Relaxed surfaces of SrTl5TiVS8 (P21)

Miller indices refer to the conventional cell with roughly a = 10.4 Å, b = 9.2 Å, c = 9.0 Å, beta = 90.3°. A slab's termination, or an adsorbate's site, needn't be the most stable one. Unless it was free, the lattice is the bulk crystal's, which may come from another functional.

A (30-2) slab (64 S, 8 Sr, 8 Ti, 40 Tl and 8 V atoms), relaxed in r2SCAN+rVV10 with the first 64 atoms held:
128
Lattice="9.1106 0 0 0 32.98 0 0 0 30.5634" pbc="T T F"
Sr 1.904 12.061 13.227
Tl 2.524 28.547 13.19
S 3.964 16.416 13.3
Ti 4.319 25.365 13.3
Tl 3.683 1.245 13.385
V 0.258 8.816 13.377
S 2.418 9.06 13.359
S 4.316 19.965 13.425
S 2.046 25.458 13.404
S 0.718 32.758 13.417
S 0.419 3.512 13.535
S 4.131 31.192 13.494
Tl 0.932 17.58 13.596
Tl 2.746 5.915 13.652
S 0.254 14.541 13.745
Tl 1.828 22.483 13.746
Tl 6.384 4.427 13.96
S 4.809 12.369 13.96
Tl 5.487 9.329 14.109
Tl 7.302 20.995 14.053
S 4.974 23.397 14.17
S 8.687 28.697 14.211
S 6.601 1.451 14.301
S 8.871 6.945 14.28
S 6.973 17.849 14.346
V 4.813 18.093 14.328
Tl 8.239 25.665 14.32
S 5.273 27.132 14.288
Ti 8.875 1.545 14.405
S 8.519 10.493 14.405
Sr 6.459 14.849 14.478
Tl 7.079 31.343 14.515
Tl 2.524 15.42 16.048
Sr 1.904 31.914 16.085
S 3.964 3.29 16.158
Ti 4.319 12.239 16.158
Tl 3.683 21.099 16.243
V 0.258 28.67 16.235
S 2.418 28.914 16.217
S 4.316 6.838 16.283
S 2.046 12.332 16.262
S 0.718 19.632 16.275
S 4.131 18.066 16.352
S 0.419 23.366 16.394
Tl 0.932 4.454 16.455
Tl 2.746 25.768 16.511
S 0.254 1.414 16.603
Tl 1.828 9.356 16.604
Tl 6.384 24.281 16.818
S 4.809 32.223 16.818
Tl 7.302 7.869 16.911
S 4.974 10.271 17.028
Tl 5.487 29.183 16.967
S 5.273 14.005 17.147
S 8.687 15.571 17.07
S 8.871 26.799 17.139
S 6.973 4.723 17.204
V 4.813 4.967 17.186
Tl 8.239 12.538 17.179
S 6.601 21.305 17.159
Sr 6.459 1.723 17.337
Ti 8.875 21.398 17.264
S 8.519 30.347 17.263
Tl 7.079 18.217 17.374
S 0.647 25.94 7.832
S 0.205 29.838 7.874
Tl 6.492 30.346 7.957
S 8.943 21.873 8.388
Tl 7.292 24.643 8.405
S 6.558 27.591 8.631
Ti 8.811 27.804 8.676
Tl 8.255 19.167 8.89
V 0.434 22.046 10.406
Sr 1.906 25.368 10.393
S 2.564 22.342 10.497
S 3.971 29.596 10.473
Tl 0.99 30.642 10.497
S 4.396 0.265 10.69
S 0.584 12.703 10.702
S 0.331 16.678 10.789
S 0.234 27.789 10.907
Tl 2.793 19.192 10.964
Tl 7.297 0.794 11.129
S 4.848 25.443 11.102
Tl 6.533 17.316 11.195
Tl 7.118 11.637 11.288
Tl 5.604 22.631 11.31
S 8.552 23.744 11.285
S 8.691 8.768 11.377
S 9.049 20.197 11.442
S 6.591 14.506 11.5
Ti 8.862 14.63 11.54
S 6.97 30.987 11.463
V 4.801 31.277 11.464
Tl 8.309 5.963 11.599
Sr 6.441 27.983 11.563
Tl 3.754 7.821 18.964
Sr 1.885 18.78 19
Ti 4.306 32.133 19.024
V 0.245 15.486 19.099
S 2.415 15.776 19.1
S 4.494 26.566 19.122
S 2.035 32.257 19.064
S 4.136 5.015 19.187
Tl 2.562 2.146 19.275
S 3.997 23.019 19.278
Tl 1.048 24.132 19.254
Tl 2.741 12.989 19.435
Tl 1.978 29.447 19.368
S 0.293 21.321 19.461
Tl 7.348 27.572 19.599
S 4.789 18.975 19.657
S 4.887 30.086 19.774
S 5.139 1.081 19.861
S 8.952 13.518 19.873
Tl 5.546 16.121 20.067
S 8.526 17.167 20.091
S 7.119 24.421 20.066
Sr 6.462 21.395 20.171
V 4.99 24.717 20.157
Tl 3.699 27.596 21.674
Ti 4.255 18.959 21.888
S 2.003 19.172 21.932
Tl 2.737 22.121 22.159
S 4.387 24.891 22.176
Tl 1.936 16.417 22.606
S 4.76 16.925 22.689
S 5.202 20.823 22.732

A (20-1) slab (48 S, 6 Sr, 6 Ti, 30 Tl and 6 V atoms), relaxed in r2SCAN+rVV10 with the first 52 atoms held:
96
Lattice="9.1106 0 0 0 20.0584 0 0 0 31.9929" pbc="T T F"
Tl 2.746 20.04 12.173
S 0.419 17.645 12.4
S 8.871 1.091 12.648
Tl 3.683 15.38 12.574
Tl 6.384 18.611 12.689
S 0.718 13.932 12.814
S 4.131 12.393 13.114
Tl 2.524 9.732 13.19
S 6.601 15.715 13.451
Ti 8.875 15.822 13.541
Ti 4.319 6.598 13.752
S 2.046 6.705 13.842
Tl 7.079 12.688 14.103
S 8.687 10.027 14.179
S 5.273 8.488 14.479
S 4.316 1.271 14.645
Tl 1.828 3.809 14.604
Tl 8.239 7.04 14.719
S 4.974 4.775 14.894
S 3.964 17.799 15.027
Tl 7.302 2.38 15.12
Tl 0.932 18.994 15.155
Sr 1.904 13.478 15.576
S 0.254 16.006 15.735
V 4.813 19.605 15.806
S 6.973 19.367 15.859
S 2.418 10.527 16.134
V 0.258 10.288 16.187
S 4.809 13.887 16.258
Sr 6.459 16.416 16.417
Tl 5.487 10.9 16.838
Tl 2.746 7.455 16.873
S 8.519 12.094 16.965
S 0.419 5.06 17.099
Tl 3.683 2.795 17.273
S 8.871 8.564 17.348
Tl 6.384 6.026 17.389
S 0.718 1.347 17.514
S 4.131 19.867 17.813
Tl 2.524 17.205 17.889
S 6.601 3.13 18.151
Ti 8.875 3.237 18.241
Ti 4.319 14.072 18.452
S 2.046 14.179 18.542
Tl 7.079 0.103 18.803
S 8.687 17.5 18.879
S 5.273 15.961 19.179
S 4.316 8.744 19.345
Tl 1.828 11.282 19.304
Tl 8.239 14.514 19.419
S 4.974 12.248 19.593
Tl 7.302 9.853 19.82
S 0.226 10.187 7.781
Tl 6.516 10.746 7.776
S 0.633 6.31 8.288
S 6.56 8.088 8.813
Ti 8.814 8.29 8.852
Tl 7.242 5.177 9.002
S 8.914 2.386 9.402
S 4.408 13.98 10.041
Tl 8.271 19.833 10.152
Tl 0.994 11.378 10.265
S 3.971 10.35 10.361
Tl 7.332 14.628 10.456
Sr 1.868 6.096 10.906
S 0.219 8.577 11.069
S 6.979 11.873 11.146
V 4.809 12.163 11.098
V 0.356 2.787 11.406
S 2.491 3.072 11.49
S 4.821 6.333 11.564
Sr 6.424 8.931 11.648
S 8.512 4.603 12.045
Tl 5.549 3.579 12.183
Tl 0.993 6.256 19.81
S 3.957 5.232 19.948
Sr 1.869 0.904 20.345
S 0.265 3.502 20.429
S 7.047 6.763 20.503
V 4.911 7.048 20.587
S 2.424 18.02 20.847
S 4.775 1.258 20.924
V 0.254 17.73 20.895
Sr 6.423 3.739 21.087
Tl 2.777 15.265 21.537
S 8.526 19.544 21.632
Tl 5.55 18.515 21.728
Tl 3.715 10.061 21.841
S 8.963 15.913 21.952
S 4.358 7.449 22.591
Tl 2.687 4.658 22.991
Ti 4.259 1.545 23.141
S 2.005 1.747 23.18
S 5.188 3.525 23.705
Tl 1.961 19.147 24.217
S 4.782 19.707 24.212
